Relaxed structures from a DFT study of an O vacancy in a stack of monoclinic HfO2(001) between TiN(111) electrodes

They can include metastable forms and reference structures, such as a clean host or a free molecule. Learned potentials proposed many of the starting structures, and made any amorphous part.

A periodic cell (Hf72N60O143Ti80, net moment 0.5 μB), relaxed in r2SCAN:
355
Lattice="15.3412 0 0 0 10.3626 0 -0.6477 1.15 25.4566" pbc="T T T"
Ti 6.414 5.357 0.007
Ti 4.838 7.964 0.013
Ti 9.333 0.091 0.051
Ti 0.281 0.218 0.065
Ti 6.429 0.166 0.087
Ti 1.733 2.723 0.108
Ti 4.871 2.708 0.059
Ti 8.053 2.74 0.092
Ti 9.418 5.343 0.12
Ti 0.232 5.41 0.096
Ti 1.736 7.941 0.117
Ti 7.896 7.943 0.075
N 1.842 1.004 1.136
N 14.055 1.052 1.121
N 0.246 3.625 1.148
N 3.33 3.599 1.133
N 6.397 3.627 1.13
N 12.545 3.656 1.125
N 1.82 6.186 1.114
N 4.843 6.192 1.123
N 11.017 6.212 1.107
N 14.03 6.249 1.135
N 0.221 8.812 1.143
N 12.509 8.851 1.101
N 4.838 1.008 1.151
N 7.916 1.035 1.239
N 9.476 3.607 1.211
N 7.915 6.204 1.177
N 3.315 8.778 1.16
N 6.396 8.772 1.174
N 9.463 8.766 1.179
Ti 3.325 1.846 2.332
Ti 12.601 1.927 2.343
Ti 1.815 4.49 2.33
Ti 4.836 4.471 2.305
Ti 11.019 4.473 2.314
Ti 14.044 4.497 2.309
Ti 3.32 7.034 2.308
Ti 12.526 7.058 2.268
Ti 1.801 9.659 2.337
Ti 4.853 9.651 2.34
Ti 14.023 9.674 2.285
Ti 0.262 1.881 2.372
Ti 6.396 1.897 2.372
Ti 7.894 4.493 2.371
Ti 6.396 7.045 2.363
Ti 0.237 7.084 2.366
Ti 9.455 7.084 2.351
Ti 7.937 9.647 2.385
Ti 10.976 9.599 2.409
Ti 9.383 1.929 2.471
N 12.501 0.187 3.54
N 9.47 0.164 3.609
N 1.785 2.732 3.591
N 4.844 2.744 3.58
N 7.919 2.762 3.621
N 10.999 2.761 3.585
N 14.049 2.763 3.56
N 0.25 5.337 3.578
N 3.313 5.332 3.578
N 6.377 5.336 3.591
N 9.465 5.343 3.605
N 12.526 5.364 3.561
N 1.784 7.914 3.592
N 4.849 7.915 3.58
N 7.925 7.922 3.614
N 10.994 7.941 3.581
N 14.038 7.949 3.558
N 0.244 10.513 3.579
N 3.313 10.509 3.586
N 6.383 10.516 3.6
Ti 1.772 0.999 4.849
Ti 4.836 0.996 4.826
Ti 7.913 1.025 4.835
Ti 14.051 1.028 4.798
Ti 10.998 1.054 4.838
Ti 0.249 3.626 4.796
Ti 3.303 3.587 4.806
Ti 6.392 3.602 4.814
Ti 12.507 3.615 4.818
Ti 1.766 6.18 4.834
Ti 4.832 6.174 4.808
Ti 7.918 6.221 4.844
Ti 10.99 6.241 4.84
Ti 14.065 6.223 4.808
Ti 0.255 8.81 4.799
Ti 3.302 8.767 4.821
Ti 6.385 8.781 4.833
Ti 12.531 8.807 4.815
Ti 9.46 3.628 4.873
Ti 9.442 8.811 4.867
N 0.249 1.849 6.021
N 3.316 1.854 6.025
N 6.382 1.86 6.02
N 9.473 1.891 6.026
N 12.491 1.937 6.043
N 1.788 4.432 6.021
N 4.837 4.492 5.996
N 11 4.503 6.038
N 14.067 4.474 5.998
N 0.251 7.034 6.016
N 3.317 7.036 6.022
N 6.377 7.041 6.013
N 9.473 7.073 6.025
N 12.491 7.116 6.037
N 1.792 9.616 6.026
N 4.829 9.669 5.997
N 11.001 9.676 6.034
N 14.072 9.651 6.005
N 7.904 4.467 6.052
N 7.899 9.641 6.061
Ti 1.778 2.71 7.14
Ti 14.08 2.718 7.093
Ti 4.88 2.777 7.065
Ti 6.388 5.3 7.126
Ti 9.445 5.369 7.129
Ti 12.602 5.364 7.07
Ti 1.767 7.884 7.141
Ti 14.071 7.89 7.088
Ti 4.89 7.955 7.067
Ti 0.244 10.437 7.15
Ti 6.384 10.476 7.122
Ti 9.449 10.56 7.131
Ti 12.6 10.552 7.072
Ti 7.912 2.702 7.199
Ti 0.248 5.251 7.156
Ti 3.328 5.304 7.178
Ti 7.916 7.866 7.198
Ti 3.334 10.479 7.18
Ti 10.994 2.83 7.268
Ti 10.995 8.018 7.267
O 13.942 1.059 8.433
O 3.34 3.429 8.388
O 13.945 6.249 8.431
O 3.342 8.61 8.386
O 7.92 0.881 8.549
O 6.254 3.536 8.459
O 7.91 6.073 8.548
O 6.261 8.722 8.456
O 0.419 3.532 8.55
O 0.423 8.718 8.551
O 11.201 2.874 9.29
O 11.2 8.055 9.287
Hf 4.231 1.768 9.638
Hf 4.225 6.946 9.638
Hf 9.518 1.873 9.684
Hf 9.519 7.052 9.684
Hf 2.157 4.516 9.806
Hf 2.159 9.697 9.806
Hf 15.003 2.066 9.863
Hf 7.284 4.513 9.939
Hf 12.239 4.471 9.875
Hf 15.006 7.25 9.864
Hf 7.283 9.695 9.941
Hf 12.239 9.653 9.875
O 5.596 0.488 10.316
O 5.594 5.671 10.316
O 10.645 5.554 10.415
O 10.64 10.731 10.41
O 0.564 5.578 10.456
O 0.565 10.759 10.456
O 13.776 3.402 10.832
O 13.777 8.584 10.832
O 8.739 3.336 10.944
O 8.739 8.516 10.943
O 3.539 3.312 10.971
O 3.538 8.493 10.972
O 3.158 0.711 11.18
O 8.287 0.765 11.235
O 13.494 0.83 11.198
O 3.156 5.892 11.184
O 8.288 5.946 11.237
O 13.496 6.012 11.2
O 0.988 3.201 11.39
O 0.988 8.382 11.392
O 6.307 3.542 11.592
O 6.309 8.725 11.597
O 11.479 3.651 11.855
O 11.478 8.83 11.854
Hf 4.727 4.775 12.131
Hf 14.916 4.773 12.133
Hf 4.725 9.956 12.131
Hf 14.916 9.955 12.132
Hf 9.841 4.805 12.22
Hf 9.839 9.986 12.219
Hf 2.431 2.204 12.543
Hf 2.43 7.385 12.547
Hf 7.567 2.228 12.571
Hf 12.68 2.22 12.563
Hf 7.567 7.409 12.574
Hf 12.679 7.4 12.564
O 5.956 0.999 12.942
O 5.959 6.178 12.946
O 0.883 0.892 12.995
O 11.038 1.074 12.955
O 0.883 6.072 12.998
O 11.04 6.253 12.962
O 4.025 3.312 13.52
O 14.268 3.272 13.494
O 4.025 8.493 13.522
O 14.268 8.453 13.498
O 9.14 3.304 13.57
O 9.141 8.485 13.574
O 3.581 0.673 13.779
O 8.686 0.666 13.822
O 13.819 5.803 13.813
O 3.583 5.856 13.784
O 8.689 5.851 13.828
O 13.819 10.984 13.81
O 1.613 3.027 14.276
O 6.749 2.999 14.347
O 1.612 8.206 14.279
O 6.751 8.177 14.354
O 11.964 2.873 14.493
O 11.964 8.053 14.494
Hf 0.012 1.743 14.762
Hf 5.13 1.767 14.763
Hf 10.255 1.764 14.803
Hf 0.009 6.927 14.765
Hf 5.131 6.949 14.768
Hf 10.256 6.944 14.81
Hf 2.898 4.37 15.174
Hf 8.02 4.367 15.207
Hf 13.143 4.351 15.217
Hf 8.022 9.547 15.21
Hf 13.144 9.531 15.218
Hf 2.898 9.551 15.177
O 11.442 5.456 15.53
O 11.443 10.635 15.521
O 1.28 5.579 15.581
O 6.375 5.559 15.572
O 1.275 10.748 15.577
O 6.374 10.733 15.565
O 14.713 3.244 16.144
O 4.46 3.254 16.135
O 4.46 8.433 16.138
O 9.59 3.256 16.178
O 9.594 8.434 16.189
O 14.717 8.426 16.158
O 4.012 5.896 16.424
O 9.118 5.904 16.434
O 14.244 5.91 16.433
O 4.01 11.078 16.406
O 9.119 11.084 16.413
O 14.247 11.086 16.427
O 2.11 3.615 16.987
O 7.207 3.594 16.996
O 2.115 8.794 17
O 7.22 8.777 17.017
O 12.415 3.709 17.131
O 12.415 8.889 17.127
Hf 0.472 4.81 17.404
Hf 5.572 4.788 17.399
Hf 10.692 4.797 17.413
Hf 0.467 9.983 17.409
Hf 5.567 9.965 17.392
Hf 10.686 9.969 17.401
Hf 3.337 2.205 17.806
Hf 8.459 2.203 17.816
Hf 13.601 2.205 17.835
Hf 3.336 7.38 17.822
Hf 8.467 7.382 17.841
Hf 13.594 7.391 17.852
O 11.871 1.118 18.099
O 11.865 6.317 18.11
O 1.685 1.042 18.169
O 6.828 0.978 18.213
O 1.695 6.21 18.196
O 6.831 6.164 18.228
O -0.183 3.329 18.772
O 4.901 3.311 18.761
O 10.019 3.298 18.778
O -0.183 8.508 18.805
O 4.901 8.49 18.766
O 10.024 8.496 18.805
O 9.562 5.832 19.037
O 4.454 11.033 19.027
O 9.539 11.004 19.001
O 4.461 5.853 19.067
O 14.689 5.854 19.055
O 14.685 11.021 19.054
O 2.554 2.941 19.637
O 7.636 2.965 19.601
O 2.549 8.11 19.658
O 7.654 8.127 19.656
O 12.889 2.81 19.76
O 12.866 8.02 19.779
Hf 6.027 1.747 20.017
Hf 11.157 1.717 19.992
Hf 6.048 6.91 20.047
Hf 11.143 6.923 20.023
Hf 0.898 1.774 20.05
Hf 0.888 6.958 20.074
Hf 8.92 4.334 20.442
Hf 3.741 4.373 20.433
Hf 14.034 4.371 20.44
Hf 3.744 9.556 20.411
Hf 8.894 9.576 20.441
Hf 14.037 9.555 20.477
O 12.33 5.458 20.665
O 12.324 10.6 20.7
O 2.116 5.552 20.817
O 2.123 10.725 20.778
O 7.302 5.564 20.953
O 7.253 10.74 20.952
O 10.58 3.302 21.315
O 0.22 3.224 21.411
O 5.303 3.209 21.372
O 5.327 8.4 21.369
O 10.472 8.451 21.403
O 0.207 8.393 21.48
O 9.955 11.049 21.545
O 4.884 11.037 21.644
O 4.933 5.815 21.726
O -0.257 5.856 21.708
O 9.959 5.877 21.652
O -0.252 11.042 21.685
O 8.117 3.434 22.158
O 2.944 3.656 22.241
O 8.015 8.695 22.291
O 3.003 8.868 22.266
O 13.287 3.851 22.376
O 13.295 9.07 22.498
Hf 6.469 4.556 22.623
Hf 6.333 9.825 22.641
Hf 1.278 4.742 22.717
Hf 11.548 4.798 22.669
Hf 1.328 9.938 22.738
Hf 11.464 9.916 22.692
Hf 14.061 2.046 22.847
Hf 4.035 2.129 22.938
Hf 4.108 7.305 22.928
Hf 14.09 7.263 22.909
Hf 9.427 7.449 22.945
Hf 9.748 2.291 22.962
O 12.11 1.481 23.08
O 12.165 6.653 23.153
O 2.254 1.257 23.323
O 2.475 6.27 23.32
O 5.648 3.108 24.066
O 5.71 8.302 24.084
O -0.095 3.076 24.174
O 7.331 5.616 24.171
O 7.225 10.761 24.241
O 10.155 10.918 24.249
O 4.49 10.809 24.261
N 8.849 2.974 24.607
Ti 12.011 1.279 25.185
Ti 2.646 6.42 25.334
Ti 11.916 6.523 25.262
Ti 2.673 1.195 25.35
Ti 10.371 3.992 25.39
Ti 10.336 9.133 25.422
Ti 13.435 9.144 25.4
Ti 13.436 3.933 25.451

A periodic cell (Hf72N60O143Ti80, net moment 0.2 μB), relaxed in r2SCAN:
355
Lattice="15.3412 0 0 0 10.3626 0 -0.6477 1.15 25.4566" pbc="T T T"
Ti 6.496 0.211 0.038
Ti 4.955 2.708 0.042
Ti 14.133 2.74 0.018
Ti 8.187 2.763 0.02
Ti 4.932 7.945 0.018
Ti 7.99 7.966 0.037
Ti 9.586 0.146 0.098
Ti 0.359 0.194 0.077
Ti 1.804 2.72 0.118
Ti 11.084 2.759 0.054
Ti 9.488 5.343 0.108
Ti 0.292 5.385 0.104
Ti 1.794 7.925 0.103
N 1.912 0.991 1.139
N 4.922 1.001 1.126
N 14.128 1.025 1.132
N 3.409 3.592 1.129
N 6.496 3.629 1.081
N 12.623 3.635 1.137
N 1.889 6.173 1.108
N 4.913 6.191 1.107
N 7.987 6.227 1.148
N 11.078 6.189 1.108
N 14.09 6.218 1.149
N 3.388 8.77 1.141
N 6.493 8.799 1.13
N 12.583 8.818 1.111
N 8.017 1.047 1.165
N 0.314 3.611 1.157
N 9.565 3.601 1.187
N 0.296 8.792 1.151
N 9.54 8.776 1.171
Ti 3.411 1.842 2.323
Ti 6.484 1.909 2.337
Ti 1.886 4.48 2.334
Ti 4.92 4.477 2.289
Ti 7.983 4.479 2.334
Ti 11.078 4.464 2.326
Ti 14.108 4.475 2.319
Ti 3.391 7.028 2.294
Ti 12.593 7.036 2.28
Ti 6.47 7.055 2.332
Ti 9.519 7.09 2.346
Ti 1.876 9.646 2.337
Ti 4.949 9.649 2.309
Ti 14.098 9.657 2.29
Ti 0.34 1.87 2.376
Ti 12.67 1.898 2.364
Ti 0.313 7.064 2.369
Ti 11.061 9.579 2.406
Ti 8.01 9.656 2.353
Ti 9.477 1.913 2.452
N 12.567 0.165 3.548
N 1.858 2.72 3.587
N 4.923 2.742 3.561
N 11.062 2.749 3.598
N 14.117 2.744 3.566
N 7.984 2.762 3.595
N 0.318 5.324 3.581
N 3.388 5.325 3.567
N 6.451 5.334 3.564
N 9.526 5.34 3.596
N 12.59 5.347 3.568
N 1.854 7.903 3.587
N 4.922 7.916 3.562
N 7.991 7.927 3.591
N 11.055 7.924 3.582
N 14.105 7.931 3.562
N 0.314 10.498 3.581
N 3.387 10.502 3.574
N 6.457 10.519 3.575
N 9.537 10.522 3.6
Ti 1.836 0.993 4.847
Ti 4.905 0.991 4.808
Ti 7.975 1.023 4.814
Ti 11.058 1.039 4.839
Ti 14.118 1.012 4.801
Ti 0.314 3.614 4.798
Ti 3.373 3.579 4.794
Ti 6.452 3.599 4.8
Ti 12.567 3.601 4.822
Ti 1.835 6.173 4.829
Ti 4.899 6.173 4.795
Ti 7.976 6.213 4.82
Ti 11.047 6.226 4.84
Ti 14.13 6.209 4.808
Ti 0.32 8.793 4.798
Ti 3.372 8.763 4.809
Ti 6.453 8.776 4.815
Ti 12.591 8.792 4.822
Ti 9.518 3.615 4.863
Ti 9.502 8.806 4.859
N 0.312 1.838 6.022
N 3.381 1.847 6.014
N 6.441 1.859 6.003
N 9.528 1.882 6.022
N 12.549 1.923 6.045
N 1.853 4.424 6.014
N 4.899 4.488 5.984
N 7.963 4.464 6.038
N 11.053 4.49 6.039
N 14.125 4.462 5.998
N 0.315 7.022 6.015
N 3.38 7.031 6.013
N 6.437 7.04 5.997
N 9.526 7.063 6.019
N 12.547 7.101 6.038
N 1.855 9.606 6.018
N 7.959 9.639 6.048
N 14.13 9.638 6.007
N 4.893 9.664 5.984
N 11.056 9.662 6.037
Ti 1.84 2.704 7.137
Ti 14.138 2.708 7.088
Ti 4.938 2.772 7.056
Ti 0.304 5.243 7.148
Ti 6.449 5.301 7.111
Ti 9.497 5.364 7.13
Ti 12.652 5.351 7.071
Ti 1.831 7.876 7.138
Ti 4.947 7.95 7.057
Ti 14.126 7.878 7.082
Ti 0.302 10.429 7.141
Ti 6.444 10.476 7.106
Ti 12.651 10.538 7.075
Ti 9.501 10.552 7.129
Ti 7.962 2.699 7.187
Ti 3.386 5.298 7.17
Ti 7.969 7.861 7.186
Ti 3.39 10.474 7.173
Ti 11.04 2.819 7.272
Ti 11.039 8.003 7.272
O 13.992 1.054 8.424
O 3.393 3.437 8.386
O 6.304 3.544 8.442
O 13.997 6.241 8.42
O 3.395 8.616 8.383
O 6.309 8.73 8.441
O 7.95 0.877 8.547
O 0.457 3.525 8.546
O 7.94 6.068 8.547
O 0.465 8.709 8.547
O 11.214 2.867 9.301
O 11.214 8.048 9.299
Hf 4.225 1.773 9.635
Hf 4.222 6.951 9.634
Hf 9.52 1.886 9.69
Hf 9.521 7.065 9.69
Hf 2.156 4.525 9.79
Hf 2.159 9.705 9.789
Hf 15.008 2.077 9.868
Hf 7.281 4.527 9.943
Hf 12.229 4.48 9.876
Hf 15.009 7.262 9.868
Hf 7.279 9.71 9.945
Hf 12.23 9.661 9.876
O 5.592 0.496 10.325
O 5.59 5.675 10.323
O 10.622 5.547 10.418
O 10.621 10.727 10.414
O 0.56 5.582 10.457
O 0.562 10.761 10.456
O 13.763 3.404 10.828
O 13.764 8.586 10.829
O 8.725 8.524 10.947
O 3.52 3.316 10.968
O 8.726 3.343 10.951
O 3.52 8.496 10.969
O 3.149 0.719 11.179
O 8.275 0.777 11.247
O 13.479 0.834 11.196
O 3.148 5.899 11.182
O 8.274 5.958 11.248
O 13.478 6.016 11.196
O 0.968 3.207 11.392
O 0.968 8.386 11.395
O 6.288 3.542 11.587
O 6.289 8.726 11.591
O 11.462 3.659 11.871
O 11.462 8.839 11.869
Hf 4.708 4.777 12.128
Hf 14.896 4.774 12.128
Hf 4.705 9.957 12.129
Hf 14.898 9.956 12.128
Hf 9.82 4.809 12.23
Hf 9.82 9.989 12.228
Hf 2.405 2.207 12.538
Hf 2.405 7.387 12.542
Hf 7.541 2.234 12.576
Hf 12.654 2.218 12.564
Hf 7.54 7.415 12.578
Hf 12.653 7.399 12.565
O 0.851 0.9 12.997
O 5.934 0.997 12.957
O 11.006 1.083 12.967
O 0.851 6.078 13.001
O 5.932 6.183 12.955
O 11.007 6.264 12.97
O 3.989 3.318 13.516
O 14.23 3.278 13.492
O 3.989 8.499 13.519
O 14.231 8.46 13.496
O 9.108 3.31 13.585
O 9.107 8.492 13.584
O 13.781 0.626 13.813
O 3.549 0.679 13.778
O 8.655 0.674 13.841
O 13.781 5.807 13.815
O 3.55 5.863 13.784
O 8.656 5.856 13.844
O 1.572 3.035 14.269
O 6.705 3.02 14.34
O 1.572 8.214 14.273
O 6.707 8.199 14.35
O 11.929 2.87 14.506
O 11.929 8.051 14.507
Hf -0.033 1.756 14.76
Hf 5.091 1.78 14.761
Hf 10.217 1.77 14.82
Hf -0.033 6.939 14.762
Hf 5.091 6.962 14.768
Hf 10.217 6.951 14.823
Hf 2.845 4.383 15.167
Hf 7.977 4.371 15.217
Hf 13.091 4.361 15.22
Hf 13.093 9.542 15.22
Hf 2.848 9.562 15.171
Hf 7.979 9.556 15.22
O 11.383 5.452 15.543
O 11.388 10.634 15.538
O 1.225 5.588 15.585
O 6.338 5.575 15.586
O 1.219 10.756 15.578
O 6.345 10.769 15.597
O 4.401 3.266 16.13
O 14.652 3.251 16.145
O 4.405 8.446 16.135
O 9.542 3.259 16.207
O 9.54 8.437 16.204
O 14.657 8.432 16.157
O 3.963 5.905 16.416
O 14.184 5.916 16.436
O 3.961 11.088 16.396
O 9.071 11.088 16.448
O 14.183 11.095 16.431
O 9.066 5.909 16.462
O 2.041 3.619 16.973
O 7.143 3.577 16.988
O 2.048 8.798 16.99
O 7.155 8.772 17.009
O 12.357 3.724 17.146
O 12.359 8.904 17.147
Hf 0.4 4.807 17.403
Hf 5.52 4.798 17.395
Hf 10.63 4.796 17.439
Hf 0.397 9.985 17.405
Hf 5.517 9.981 17.395
Hf 10.631 9.979 17.431
Hf 3.267 2.21 17.788
Hf 8.411 2.212 17.845
Hf 13.515 2.198 17.843
Hf 3.263 7.386 17.808
Hf 8.406 7.394 17.849
Hf 13.521 7.387 17.852
O 11.775 1.144 18.12
O 11.778 6.331 18.12
O 1.618 1.043 18.163
O 1.624 6.209 18.194
O 6.772 6.172 18.249
O 6.802 0.944 18.296
O 4.833 3.311 18.748
O -0.278 3.331 18.776
O 9.958 3.319 18.836
O -0.265 8.511 18.802
O 4.823 8.502 18.756
O 9.945 8.508 18.829
O 4.387 5.86 19.045
O 4.39 11.056 18.999
O 9.475 5.847 19.087
O 14.606 5.852 19.06
O 9.47 11.025 19.069
O 14.61 11.023 19.054
O 2.464 2.964 19.607
O 7.538 3.035 19.569
O 2.475 8.122 19.644
O 7.54 8.206 19.639
O 12.793 2.798 19.78
O 12.799 7.977 19.792
Hf 0.82 1.78 20.034
Hf 5.936 1.821 20.013
Hf 5.947 6.954 20.034
Hf 11.075 1.724 20.063
Hf 11.076 6.902 20.052
Hf 0.81 6.968 20.066
Hf 3.628 4.399 20.412
Hf 13.943 4.362 20.446
Hf 3.664 9.585 20.382
Hf 8.801 4.361 20.484
Hf 13.96 9.536 20.482
Hf 8.814 9.552 20.464
O 12.17 5.366 20.67
O 12.224 10.558 20.674
O 2.02 5.574 20.829
O 2.06 10.757 20.772
O 7.223 5.671 20.995
O 7.329 11.008 21.171
O 5.179 3.296 21.349
O 0.142 3.222 21.404
O 10.339 8.38 21.423
O 5.272 8.482 21.36
O 10.249 3.146 21.489
O 0.16 8.384 21.475
O 9.931 10.965 21.615
O 4.827 11.097 21.559
O -0.354 5.828 21.711
O 9.852 5.793 21.748
O 4.804 5.902 21.673
O -0.308 11.022 21.679
O 7.75 3.439 22.101
O 2.841 3.659 22.229
O 2.943 8.903 22.242
O 13.163 3.776 22.343
O 7.897 8.751 22.286
O 13.211 8.977 22.426
Hf 11.391 4.643 22.691
Hf 6.269 4.731 22.666
Hf 1.211 4.773 22.745
Hf 6.189 9.906 22.682
Hf 11.415 9.878 22.709
Hf 1.274 9.955 22.739
Hf 8.771 1.862 22.765
Hf 14.114 2.069 22.867
Hf 4.005 2.185 22.915
Hf 14.047 7.224 22.926
Hf 4.048 7.375 22.935
Hf 9.198 7.39 22.94
O 12.31 1.289 23.153
O 12.212 6.419 23.164
O 2.299 1.221 23.344
O 2.453 6.284 23.326
O 5.664 3.138 24.022
O 7.444 10.966 24.043
O 7.465 5.71 24.079
O 5.753 8.312 24.082
O 4.697 10.776 24.113
O -0.025 3.126 24.165
O 10.234 10.829 24.267
N 9.105 3.008 24.394
Ti 12.088 1.239 25.167
Ti 11.951 6.475 25.246
Ti 2.696 6.405 25.337
Ti 2.72 1.207 25.365
Ti 5.837 6.524 25.416
Ti 10.387 9.09 25.432
Ti 13.494 9.087 25.443
